Relaxed structures from a DFT study of the reaction O-Hf(NEt2)3* + H2O → O-Hf(NEt2)2(OH)* + HNEt2 (co-reactant's ligand exchange; following O-H* + Hf(NEt2)4 → O-Hf(NEt2)3* + HNEt2; the grafted Hf is bonded to two O of the surface) on hydroxylated monoclinic HfO2(-111), with 2.3 terminal OH and 2.3 bridging OH per nm²

They can include metastable forms and reference structures, such as a clean host or a free molecule. Learned potentials proposed many of the starting structures, and made any amorphous part.

A slab (C12H43Hf37N3O79), relaxed in r2SCAN+rVV10 with the first 45 atoms held:
174
Lattice="11.8704 0 0 -4.9449 11.0328 0 0 0 30" pbc="T T F"
H 5.751 0.775 6.004
H 0.148 4.439 6
H 6.411 8.122 6.001
O 6.536 0.742 6.556
O 0.933 4.409 6.553
O 7.196 8.091 6.554
H 7.313 2.317 6.789
H 1.708 5.995 6.787
H -3.897 9.674 6.787
O 7.827 3.063 7.194
O 2.221 6.74 7.193
O -3.384 10.418 7.194
O 10.59 0.437 7.717
O 4.985 4.115 7.717
O -0.62 7.793 7.717
O 4.18 0.523 7.891
O -1.425 4.201 7.891
O 4.84 7.878 7.891
O 1.743 1.992 8.309
Hf 9.5 2.307 8.263
O 8.008 5.67 8.308
Hf 3.895 5.984 8.263
O 2.403 9.348 8.307
Hf -1.71 9.662 8.263
Hf 6.26 0.164 8.485
O 8.253 0.694 8.528
Hf 3.756 2.563 8.468
Hf 0.655 3.841 8.484
O 2.648 4.372 8.528
Hf -1.849 6.241 8.467
Hf 6.92 7.519 8.484
O -2.957 8.05 8.527
Hf 4.416 9.918 8.467
Hf 0.508 0.409 8.787
Hf 6.774 4.087 8.787
Hf 1.168 7.764 8.787
O 5.817 2.116 9.188
O 0.213 5.793 9.187
O 6.478 9.47 9.187
O -0.556 2.245 9.378
O 5.71 5.923 9.378
O 0.104 9.6 9.378
O 8.502 3.201 9.728
O 2.897 6.879 9.728
O -2.708 10.556 9.728
O 3.703 2.755 10.428
O -1.906 6.462 10.44
O 4.357 10.121 10.435
O 6.616 0.146 10.797
O 1.006 3.831 10.781
O 7.283 7.506 10.808
O 0.204 0.292 10.941
O 6.478 3.979 10.938
O 0.864 7.664 10.948
Hf 5.504 1.969 11.287
Hf -0.132 5.671 11.32
Hf 6.143 9.337 11.31
Hf -0.27 2.279 11.524
Hf 6.002 5.965 11.536
O 4.225 0.416 11.615
O -1.392 4.089 11.582
O 4.879 7.768 11.608
Hf 0.387 9.643 11.6
O 9.627 1.679 11.681
Hf 8.512 3.49 11.747
O 4.017 5.366 11.658
Hf 2.897 7.18 11.745
O -1.581 9.031 11.697
Hf -2.684 10.842 11.745
Hf 2.76 3.809 11.945
Hf 8.378 0.109 11.999
Hf -2.815 7.448 12.024
O 1.778 1.787 12.325
O 8.041 5.472 12.363
O 2.414 9.16 12.367
O 7.231 1.941 12.521
O 1.622 5.635 12.504
O -3.961 9.303 12.521
O 4.574 3.017 12.823
O -1.065 6.636 12.902
O 5.192 10.331 12.861
O -0.258 2.607 13.54
O 5.982 6.208 13.568
O 0.339 9.909 13.645
O 8.799 3.507 13.896
O 3.195 7.185 13.888
O 2.432 3.69 14.016
O -2.363 10.881 13.953
O -3.169 7.343 14.147
O 3.094 11.022 14.108
Hf 1.472 1.702 14.437
Hf 7.733 5.354 14.488
Hf 2.093 9.04 14.491
O 6.244 8.747 14.741
Hf -3.656 9.313 14.714
O 0.234 0.12 14.821
O 5.605 1.426 14.833
Hf 7.601 1.933 14.8
Hf 4.511 3.263 14.767
O 0.003 5.061 14.841
Hf 1.986 5.589 14.768
Hf 5.115 10.559 14.886
Hf -1.268 3.455 15.02
O 6.526 3.785 15.027
Hf -1.097 6.846 14.985
Hf 4.977 7.157 15.008
O 0.92 7.44 14.997
Hf -0.626 10.924 15.204
O 9.677 1.596 15.409
O 4.065 5.267 15.406
O 3.262 1.77 15.467
O -1.577 8.931 15.515
O 9.488 5.27 15.55
O 3.887 8.966 15.557
O 0.398 2.638 16.085
O 6.667 6.401 16.11
O 1.145 10.089 16.103
H 0.961 3.385 16.453
H 7.156 7.164 16.471
H 1.693 10.832 16.482
O 7.405 1.283 16.74
O 1.808 4.768 16.66
O -3.89 8.951 16.75
H 1.598 0.436 17.032
H 2.658 4.713 17.106
H 6.597 9.91 17.109
O 5.818 10.536 17.092
H 11.153 0.385 17.185
H 8.245 1.197 17.197
H 2.072 7.361 17.179
N -0.906 6.994 17.38
H 0.198 8.776 17.424
H 2.61 1.73 17.57
H 5.18 2.058 17.594
H -0.359 4.981 17.631
Hf -2.162 8.806 17.645
N -1.434 10.853 17.648
C 2.32 0.709 17.806
H -2.077 5.327 17.821
C 0.128 7.842 18.009
C -1.079 5.686 18.068
C 1.578 7.392 18.146
H 0.537 10.698 18.342
H 7.992 6.881 18.55
C 4.582 0.227 18.595
C 4.917 1.714 18.596
H 1.657 6.408 18.6
H 2.104 8.122 18.766
H 4.104 2.324 18.991
H -0.205 8.109 19.038
H 6.294 8.677 19.015
C 1.598 0.706 19.147
H 0.814 1.468 19.11
H 5.798 1.881 19.218
H -3.812 10.777 19.369
C 7.963 7.39 19.526
N -2.861 8.414 19.547
C -0.913 5.654 19.58
H -0.631 10.971 19.621
H 5.826 7.099 19.663
C 6.548 7.913 19.751
H -1.173 4.653 19.932
H 0.108 5.856 19.905
H 2.261 0.965 19.974
H -1.572 6.366 20.066
H 8.176 6.592 20.252
H 6.435 8.349 20.745
H -1.954 9.86 20.72
C -2.637 9.017 20.852
H -3.57 9.458 21.236
H -1.055 7.761 21.663
C -2.056 8.103 21.93
H -2.679 7.224 22.107
H -1.986 8.65 22.873

A slab (C12H43Hf37N3O79), relaxed in r2SCAN+rVV10 with the first 45 atoms held:
174
Lattice="11.8704 0 0 -4.9449 11.0328 0 0 0 30" pbc="T T F"
H 5.751 0.775 6.004
H 0.148 4.439 6
H 6.411 8.122 6.001
O 6.536 0.742 6.556
O 0.933 4.409 6.553
O 7.196 8.091 6.554
H 7.313 2.317 6.789
H 1.708 5.995 6.787
H -3.897 9.674 6.787
O 7.827 3.063 7.194
O 2.221 6.74 7.193
O -3.384 10.418 7.194
O 10.59 0.437 7.717
O 4.985 4.115 7.717
O -0.62 7.793 7.717
O 4.18 0.523 7.891
O -1.425 4.201 7.891
O 4.84 7.878 7.891
O 1.743 1.992 8.309
Hf 9.5 2.307 8.263
O 8.008 5.67 8.308
Hf 3.895 5.984 8.263
O 2.403 9.348 8.307
Hf -1.71 9.662 8.263
Hf 6.26 0.164 8.485
O 8.253 0.694 8.528
Hf 3.756 2.563 8.468
Hf 0.655 3.841 8.484
O 2.648 4.372 8.528
Hf -1.849 6.241 8.467
Hf 6.92 7.519 8.484
O -2.957 8.05 8.527
Hf 4.416 9.918 8.467
Hf 0.508 0.409 8.787
Hf 6.774 4.087 8.787
Hf 1.168 7.764 8.787
O 5.817 2.116 9.188
O 0.213 5.793 9.187
O 6.478 9.47 9.187
O -0.556 2.245 9.378
O 5.71 5.923 9.378
O 0.104 9.6 9.378
O 8.502 3.201 9.728
O 2.897 6.879 9.728
O -2.708 10.556 9.728
O 3.703 2.752 10.429
O -1.905 6.461 10.44
O 4.357 10.118 10.437
O 6.615 0.146 10.798
O 1.006 3.829 10.783
O 7.282 7.508 10.808
O 0.205 0.292 10.941
O 6.477 3.977 10.938
O 0.864 7.665 10.947
Hf 5.504 1.968 11.287
Hf -0.132 5.671 11.32
Hf 6.143 9.338 11.312
Hf -0.269 2.278 11.525
Hf 6.002 5.962 11.532
O 4.225 0.415 11.619
O -1.391 4.088 11.585
O 4.88 7.767 11.614
Hf 0.386 9.643 11.602
O 9.626 1.679 11.676
Hf 8.513 3.489 11.747
O 4.016 5.365 11.655
Hf 2.896 7.18 11.742
O -1.583 9.032 11.696
Hf -2.684 10.844 11.746
Hf 2.76 3.807 11.948
Hf 8.378 0.108 12.002
Hf -2.815 7.448 12.022
O 1.776 1.785 12.331
O 8.043 5.472 12.357
O 2.411 9.16 12.367
O 7.232 1.938 12.522
O 1.624 5.636 12.502
O -3.961 9.305 12.522
O 4.575 3.016 12.824
O -1.064 6.641 12.9
O 5.197 10.34 12.865
O -0.265 2.59 13.542
O 5.98 6.186 13.562
O 0.335 9.906 13.649
O 8.796 3.511 13.894
O 3.193 7.191 13.886
O 2.429 3.688 14.018
O -2.377 10.878 13.959
O -3.171 7.337 14.145
O 3.092 11.014 14.11
Hf 1.463 1.701 14.45
Hf 7.735 5.348 14.485
Hf 2.091 9.044 14.492
O 6.238 8.733 14.705
Hf -3.663 9.306 14.713
O 5.603 1.422 14.837
Hf 7.6 1.931 14.797
Hf 4.51 3.26 14.767
O 0.001 5.064 14.825
Hf 1.984 5.593 14.762
O 0.228 0.109 14.881
Hf 5.128 10.573 14.892
Hf -1.264 3.452 15.026
O 6.526 3.781 15.029
Hf -1.098 6.845 14.983
Hf 4.978 7.149 14.99
O 0.918 7.442 14.997
Hf -0.634 10.923 15.208
O 9.672 1.594 15.387
O 4.064 5.265 15.399
O 3.26 1.769 15.467
O -1.586 8.928 15.516
O 9.489 5.268 15.553
O 3.879 8.96 15.583
O 0.416 2.67 16.067
O 6.661 6.401 16.106
O 1.141 10.091 16.108
H 0.974 3.418 16.439
H 7.16 7.165 16.454
H 1.69 10.834 16.485
O 7.421 1.284 16.741
O 1.806 4.798 16.663
O -3.901 8.91 16.746
H 1.547 0.397 17.045
H 2.659 4.733 17.101
H 6.583 9.768 17.098
O 5.713 10.27 17.109
H 8.272 1.234 17.187
H 2.076 7.389 17.184
N -0.903 6.996 17.382
H 0.191 8.784 17.431
H 5.052 9.634 17.414
H 2.558 1.711 17.545
H 5.184 2.048 17.559
H -0.363 4.981 17.626
Hf -2.169 8.8 17.644
N -1.454 10.849 17.639
C 2.284 0.689 17.798
H -2.078 5.333 17.83
C 0.125 7.849 18.013
C -1.075 5.689 18.069
C 1.578 7.407 18.15
H 0.513 10.708 18.35
H 7.954 6.898 18.537
C 4.556 0.241 18.585
C 4.891 1.727 18.561
H 1.664 6.42 18.595
H 2.094 8.135 18.782
H 4.065 2.345 18.917
H -0.209 8.111 19.042
C 1.58 0.693 19.148
H 0.77 1.424 19.096
H 5.753 1.91 19.205
H 6.335 8.743 19.208
H -3.802 10.757 19.39
C 7.969 7.365 19.532
N -2.857 8.388 19.549
C -0.896 5.651 19.579
H -0.666 11.005 19.614
H 5.824 7.103 19.661
C 6.567 7.884 19.84
H -1.149 4.647 19.929
H 0.127 5.854 19.896
H 2.245 0.987 19.963
H -1.552 6.36 20.075
H 8.206 6.538 20.217
H -1.922 9.819 20.718
H 6.472 8.199 20.881
C -2.633 8.998 20.85
H -3.556 9.474 21.215
H -1.105 7.703 21.707
C -2.101 8.079 21.948
H -2.754 7.222 22.12
H -2.034 8.633 22.887

A slab (C12H43Hf37N3O79), relaxed in r2SCAN+rVV10 with the first 45 atoms held:
174
Lattice="11.8704 0 0 -4.9449 11.0328 0 0 0 30" pbc="T T F"
H 5.751 0.775 6.004
H 0.148 4.439 6
H 6.411 8.122 6.001
O 6.536 0.742 6.556
O 0.933 4.409 6.553
O 7.196 8.091 6.554
H 7.313 2.317 6.789
H 1.708 5.995 6.787
H -3.897 9.674 6.787
O 7.827 3.063 7.194
O 2.221 6.74 7.193
O -3.384 10.418 7.194
O 10.59 0.437 7.717
O 4.985 4.115 7.717
O -0.62 7.793 7.717
O 4.18 0.523 7.891
O -1.425 4.201 7.891
O 4.84 7.878 7.891
O 1.743 1.992 8.309
Hf 9.5 2.307 8.263
O 8.008 5.67 8.308
Hf 3.895 5.984 8.263
O 2.403 9.348 8.307
Hf -1.71 9.662 8.263
Hf 6.26 0.164 8.485
O 8.253 0.694 8.528
Hf 3.756 2.563 8.468
Hf 0.655 3.841 8.484
O 2.648 4.372 8.528
Hf -1.849 6.241 8.467
Hf 6.92 7.519 8.484
O -2.957 8.05 8.527
Hf 4.416 9.918 8.467
Hf 0.508 0.409 8.787
Hf 6.774 4.087 8.787
Hf 1.168 7.764 8.787
O 5.817 2.116 9.188
O 0.213 5.793 9.187
O 6.478 9.47 9.187
O -0.556 2.245 9.378
O 5.71 5.923 9.378
O 0.104 9.6 9.378
O 8.502 3.201 9.728
O 2.897 6.879 9.728
O -2.708 10.556 9.728
O 3.703 2.755 10.428
O -1.906 6.463 10.441
O 4.358 10.12 10.436
O 6.616 0.145 10.797
O 1.005 3.831 10.781
O 7.283 7.507 10.808
O 0.204 0.292 10.941
O 6.478 3.978 10.939
O 0.864 7.664 10.948
Hf 5.504 1.969 11.287
Hf -0.132 5.672 11.32
Hf 6.143 9.337 11.31
Hf -0.27 2.279 11.523
Hf 6.002 5.965 11.535
O 4.225 0.415 11.616
O -1.393 4.089 11.582
O 4.879 7.768 11.609
Hf 0.387 9.643 11.6
O 9.627 1.678 11.681
Hf 8.512 3.489 11.747
O 4.017 5.366 11.658
Hf 2.897 7.18 11.745
O -1.582 9.031 11.697
Hf -2.684 10.842 11.745
Hf 2.759 3.81 11.945
Hf 8.378 0.108 12
Hf -2.814 7.449 12.024
O 1.777 1.787 12.325
O 8.041 5.472 12.362
O 2.414 9.159 12.367
O 7.231 1.939 12.521
O 1.622 5.635 12.504
O -3.962 9.302 12.523
O 4.574 3.018 12.823
O -1.064 6.638 12.904
O 5.193 10.329 12.864
O -0.257 2.608 13.539
O 5.982 6.209 13.566
O 0.338 9.906 13.646
O 8.799 3.505 13.894
O 3.194 7.184 13.889
O 2.431 3.691 14.016
O -2.365 10.881 13.952
O -3.169 7.344 14.149
O 3.094 11.02 14.109
Hf 1.47 1.702 14.436
Hf 7.733 5.352 14.485
Hf 2.092 9.039 14.492
O 6.245 8.746 14.747
Hf -3.655 9.314 14.717
O 0.234 0.119 14.829
O 5.606 1.426 14.834
Hf 7.602 1.931 14.8
Hf 4.512 3.263 14.766
O 0.003 5.063 14.842
Hf 1.986 5.589 14.769
Hf 5.115 10.558 14.889
Hf -1.267 3.456 15.019
O 6.527 3.783 15.025
Hf -1.099 6.849 14.987
Hf 4.977 7.156 15.008
O 0.92 7.44 15.009
Hf -0.627 10.924 15.202
O 9.679 1.595 15.408
O 4.066 5.267 15.406
O 3.262 1.77 15.46
O 9.488 5.269 15.543
O -1.58 8.937 15.518
O 3.886 8.963 15.558
O 0.399 2.641 16.084
O 6.669 6.397 16.107
O 1.144 10.086 16.104
H 0.96 3.389 16.453
H 7.167 7.154 16.465
H 1.693 10.829 16.48
O 7.41 1.278 16.738
O 1.809 4.774 16.663
O -3.883 8.953 16.756
H 1.592 0.431 17.04
H 2.659 4.716 17.108
H 6.574 9.897 17.135
O 5.804 10.53 17.103
H 11.148 0.375 17.201
H 8.252 1.19 17.194
H 2.048 7.335 17.235
N -0.93 6.996 17.385
H 0.191 8.77 17.426
H 2.605 1.739 17.538
H 5.179 2.089 17.526
N -1.428 10.871 17.644
H -0.35 4.997 17.661
Hf -2.166 8.819 17.656
C 2.322 0.723 17.8
H -2.083 5.31 17.779
C 0.099 7.844 18.02
C -1.102 5.687 18.068
C 1.537 7.373 18.193
H 0.553 10.743 18.316
C 4.924 1.761 18.535
C 4.598 0.273 18.567
H 1.59 6.386 18.645
H 7.292 7.568 18.69
H 2.061 8.092 18.826
H 4.109 2.374 18.924
H -0.248 8.132 19.041
C 1.612 0.755 19.148
H 0.828 1.515 19.093
H 5.807 1.946 19.147
H -3.794 10.834 19.404
H 4.347 0.009 19.603
C -1.009 5.662 19.584
N -2.929 8.502 19.563
C 7.587 7.953 19.67
H -1.236 4.65 19.927
H 6.88 8.773 19.898
H 2.281 1.042 19.961
H -0.017 5.916 19.962
H -1.729 6.343 20.027
H 8.024 5.993 20.514
H 6.334 6.494 20.632
H -1.854 9.982 20.58
C 7.367 6.845 20.697
C -2.469 9.108 20.812
H -0.699 7.949 21.319
H -3.341 9.509 21.353
H 7.531 7.196 21.716
C -1.651 8.238 21.768
H -2.17 7.327 22.06
H -1.43 8.809 22.673

A slab (C12H43Hf37N3O79), relaxed in r2SCAN+rVV10 with the first 45 atoms held:
174
Lattice="11.8704 0 0 -4.9449 11.0328 0 0 0 30" pbc="T T F"
H 5.751 0.775 6.004
H 0.148 4.439 6
H 6.411 8.122 6.001
O 6.536 0.742 6.556
O 0.933 4.409 6.553
O 7.196 8.091 6.554
H 7.313 2.317 6.789
H 1.708 5.995 6.787
H -3.897 9.674 6.787
O 7.827 3.063 7.194
O 2.221 6.74 7.193
O -3.384 10.418 7.194
O 10.59 0.437 7.717
O 4.985 4.115 7.717
O -0.62 7.793 7.717
O 4.18 0.523 7.891
O -1.425 4.201 7.891
O 4.84 7.878 7.891
O 1.743 1.992 8.309
Hf 9.5 2.307 8.263
O 8.008 5.67 8.308
Hf 3.895 5.984 8.263
O 2.403 9.348 8.307
Hf -1.71 9.662 8.263
Hf 6.26 0.164 8.485
O 8.253 0.694 8.528
Hf 3.756 2.563 8.468
Hf 0.655 3.841 8.484
O 2.648 4.372 8.528
Hf -1.849 6.241 8.467
Hf 6.92 7.519 8.484
O -2.957 8.05 8.527
Hf 4.416 9.918 8.467
Hf 0.508 0.409 8.787
Hf 6.774 4.087 8.787
Hf 1.168 7.764 8.787
O 5.817 2.116 9.188
O 0.213 5.793 9.187
O 6.478 9.47 9.187
O -0.556 2.245 9.378
O 5.71 5.923 9.378
O 0.104 9.6 9.378
O 8.502 3.201 9.728
O 2.897 6.879 9.728
O -2.708 10.556 9.728
O 3.704 2.755 10.428
O -1.905 6.462 10.44
O 4.357 10.121 10.435
O 6.616 0.146 10.797
O 1.006 3.83 10.781
O 7.283 7.506 10.808
O 0.204 0.292 10.941
O 6.478 3.979 10.939
O 0.864 7.664 10.948
Hf 5.504 1.969 11.287
Hf -0.132 5.671 11.32
Hf 6.143 9.337 11.309
Hf -0.27 2.279 11.524
Hf 6.002 5.965 11.536
O 4.225 0.415 11.615
O -1.392 4.089 11.581
O 4.879 7.768 11.608
Hf 0.388 9.643 11.6
O 9.627 1.679 11.681
Hf 8.512 3.49 11.747
O 4.017 5.366 11.658
Hf 2.897 7.18 11.745
O -1.581 9.031 11.698
Hf -2.684 10.842 11.745
Hf 2.76 3.809 11.946
Hf 8.378 0.109 11.999
Hf -2.814 7.448 12.023
O 1.778 1.786 12.325
O 8.041 5.472 12.362
O 2.414 9.16 12.367
O 7.231 1.941 12.521
O 1.622 5.634 12.504
O -3.961 9.302 12.52
O 4.574 3.017 12.824
O -1.065 6.636 12.903
O 5.192 10.33 12.861
O -0.257 2.609 13.54
O 5.982 6.208 13.567
O 0.339 9.909 13.646
O 8.799 3.508 13.895
O 3.195 7.185 13.888
O 2.432 3.69 14.016
O -2.363 10.881 13.953
O -3.17 7.343 14.147
O 3.094 11.022 14.108
Hf 1.472 1.702 14.437
Hf 7.733 5.355 14.487
Hf 2.092 9.04 14.492
O 6.243 8.747 14.738
Hf -3.657 9.313 14.713
O 0.234 0.12 14.819
O 5.605 1.426 14.833
Hf 7.602 1.933 14.799
Hf 4.511 3.263 14.768
O 0.004 5.061 14.842
Hf 1.987 5.589 14.768
Hf 5.114 10.558 14.886
Hf -1.267 3.455 15.021
O 6.526 3.785 15.026
Hf -1.098 6.846 14.986
Hf 4.977 7.157 15.008
O 0.92 7.44 14.998
Hf -0.625 10.924 15.204
O 9.676 1.596 15.408
O 4.066 5.267 15.405
O 3.262 1.769 15.468
O -1.578 8.929 15.515
O 9.487 5.27 15.551
O 3.886 8.966 15.557
O 0.398 2.637 16.085
O 6.667 6.402 16.109
O 1.146 10.09 16.103
H 0.961 3.384 16.455
H 7.155 7.165 16.47
H 1.693 10.835 16.482
O 7.405 1.284 16.739
O 1.811 4.768 16.66
O -3.892 8.954 16.746
H 1.599 0.438 17.031
H 2.662 4.713 17.105
H 6.599 9.91 17.106
O 5.819 10.537 17.091
H 11.154 0.386 17.184
H 8.245 1.198 17.198
H 2.073 7.363 17.189
N -0.908 6.993 17.382
H 0.199 8.775 17.416
H 2.611 1.73 17.573
H 5.187 2.047 17.599
H -0.328 4.992 17.642
Hf -2.166 8.805 17.645
N -1.437 10.851 17.652
C 2.319 0.709 17.808
H -2.055 5.308 17.813
C 0.125 7.846 18.008
C -1.065 5.685 18.07
C 1.572 7.392 18.153
H 0.531 10.689 18.354
H 7.997 6.861 18.518
C 4.577 0.222 18.603
C 4.919 1.707 18.601
H 1.647 6.406 18.604
H 2.097 8.117 18.779
H 4.106 2.322 18.99
H -0.211 8.121 19.033
H 6.275 8.642 18.98
C 1.593 0.705 19.146
H 0.809 1.467 19.108
H 5.797 1.873 19.226
H -3.818 10.776 19.365
C 7.95 7.365 19.496
N -2.884 8.398 19.537
C -0.915 5.657 19.584
H 5.815 7.049 19.597
H -0.642 10.97 19.629
C 6.527 7.87 19.708
H -1.14 4.646 19.932
H 0.094 5.897 19.921
H 2.254 0.963 19.976
H -1.605 6.344 20.064
H 8.162 6.563 20.219
H 6.394 8.289 20.708
H -1.991 9.835 20.731
C -2.686 8.999 20.847
H -3.623 9.451 21.208
H -1.143 7.72 21.696
C -2.144 8.079 21.939
H -2.785 7.212 22.104
H -2.087 8.626 22.883

A slab (C12H41Hf37N3O78), relaxed in r2SCAN+rVV10 with the first 45 atoms held:
171
Lattice="11.8704 0 0 -4.9449 11.0328 0 0 0 30" pbc="T T F"
H 5.751 0.775 6.004
H 0.148 4.439 6
H 6.411 8.122 6.001
O 6.536 0.742 6.556
O 0.933 4.409 6.553
O 7.196 8.091 6.554
H 7.313 2.317 6.789
H 1.708 5.995 6.787
H -3.897 9.674 6.787
O 7.827 3.063 7.194
O 2.221 6.74 7.193
O -3.384 10.418 7.194
O 10.59 0.437 7.717
O 4.985 4.115 7.717
O -0.62 7.793 7.717
O 4.18 0.523 7.891
O -1.425 4.201 7.891
O 4.84 7.878 7.891
O 1.743 1.992 8.309
Hf 9.5 2.307 8.263
O 8.008 5.67 8.308
Hf 3.895 5.984 8.263
O 2.403 9.348 8.307
Hf -1.71 9.662 8.263
Hf 6.26 0.164 8.485
O 8.253 0.694 8.528
Hf 3.756 2.563 8.468
Hf 0.655 3.841 8.484
O 2.648 4.372 8.528
Hf -1.849 6.241 8.467
Hf 6.92 7.519 8.484
O -2.957 8.05 8.527
Hf 4.416 9.918 8.467
Hf 0.508 0.409 8.787
Hf 6.774 4.087 8.787
Hf 1.168 7.764 8.787
O 5.817 2.116 9.188
O 0.213 5.793 9.187
O 6.478 9.47 9.187
O -0.556 2.245 9.378
O 5.71 5.923 9.378
O 0.104 9.6 9.378
O 8.502 3.201 9.728
O 2.897 6.879 9.728
O -2.708 10.556 9.728
O 3.698 2.752 10.429
O -1.906 6.458 10.443
O 4.36 10.114 10.432
O 6.606 0.145 10.789
O 1.005 3.828 10.788
O 7.286 7.505 10.803
O 0.204 0.289 10.939
O 6.476 3.981 10.936
O 0.865 7.664 10.948
Hf 5.495 1.971 11.286
Hf -0.133 5.674 11.324
Hf 6.16 9.326 11.292
Hf -0.269 2.276 11.526
Hf 6.002 5.963 11.536
O 4.222 0.413 11.629
O -1.387 4.086 11.597
O 4.884 7.772 11.608
Hf 0.383 9.639 11.605
O 9.623 1.677 11.666
Hf 8.512 3.491 11.747
O 4.017 5.367 11.661
Hf 2.9 7.184 11.744
O -1.584 9.031 11.696
Hf -2.689 10.836 11.754
Hf 8.359 0.118 11.971
Hf 2.758 3.807 11.952
Hf -2.813 7.45 12.033
O 1.772 1.777 12.339
O 8.041 5.471 12.364
O 2.418 9.162 12.359
O 7.227 1.944 12.504
O 1.63 5.64 12.506
O -3.968 9.3 12.529
O 4.572 3.02 12.822
O 5.205 10.353 12.836
O -1.058 6.646 12.903
O -0.276 2.557 13.549
O 5.983 6.215 13.565
O 0.346 9.9 13.647
O 8.801 3.492 13.896
O 3.205 7.207 13.899
O 2.423 3.682 14.017
O -2.397 10.863 13.975
O -3.159 7.34 14.148
O 3.091 11.025 14.072
Hf 1.457 1.686 14.462
Hf 7.736 5.348 14.489
Hf 2.096 9.049 14.495
O 6.245 8.748 14.731
O 5.603 1.418 14.825
Hf 7.599 1.924 14.791
Hf 4.508 3.256 14.767
O 0.003 5.056 14.822
Hf 1.988 5.591 14.76
Hf -3.653 9.285 14.775
Hf 5.134 10.563 14.793
O 0.221 0.092 14.968
Hf -1.262 3.445 15.029
O 6.524 3.777 15.012
Hf -1.091 6.85 14.994
Hf 4.987 7.154 15.013
O 0.932 7.438 15.003
Hf -0.639 10.916 15.213
O 9.679 1.562 15.402
O 4.066 5.266 15.393
O 3.256 1.764 15.454
O 9.491 5.261 15.542
O -1.53 8.931 15.522
O 3.916 9.02 15.568
O 0.412 2.668 16.072
O 6.672 6.387 16.088
O 1.154 10.092 16.105
H 0.976 3.421 16.435
H 7.184 7.124 16.483
H 1.702 10.833 16.482
O 7.416 1.295 16.736
O 1.815 4.772 16.652
O -3.806 8.754 16.75
H 1.49 0.256 17.087
H 2.663 4.708 17.098
H 8.268 1.235 17.176
H 2.099 7.295 17.209
H 5.214 2.148 17.297
H 2.428 1.667 17.449
N -0.887 6.979 17.386
H 0.237 8.754 17.453
N -1.439 10.887 17.603
H -0.296 4.985 17.659
H -2.033 5.281 17.741
Hf -2.131 8.791 17.686
C 2.245 0.648 17.776
C 0.156 7.812 18.025
C -1.063 5.663 18.056
C 1.596 7.338 18.171
C 4.848 1.919 18.298
H 0.544 10.903 18.296
C 4.567 0.428 18.47
H 3.975 2.532 18.529
H 6.654 7.831 18.544
H 1.653 6.354 18.63
H 7.675 6.393 18.64
H 2.127 8.059 18.797
H 5.65 2.204 18.981
H 0.761 1.374 19.113
H -0.172 8.065 19.055
C 1.619 0.7 19.165
C 7.107 7.117 19.231
H 4.311 0.283 19.525
H -3.677 10.757 19.501
C -1.002 5.607 19.574
H 6.31 6.57 19.738
N -2.718 8.476 19.661
H 2.305 1.1 19.914
H -1.182 4.574 19.881
H -0.029 5.895 19.975
H -1.761 6.239 20.03
C 7.993 7.816 20.242
H -1.186 9.774 20.243
C -1.953 9.15 20.71
H 7.396 8.557 20.803
H 8.312 7.074 20.989
H -2.615 9.854 21.241
H -0.452 7.685 21.316
C -1.253 8.279 21.755
H -1.939 7.599 22.259
H -0.811 8.924 22.518
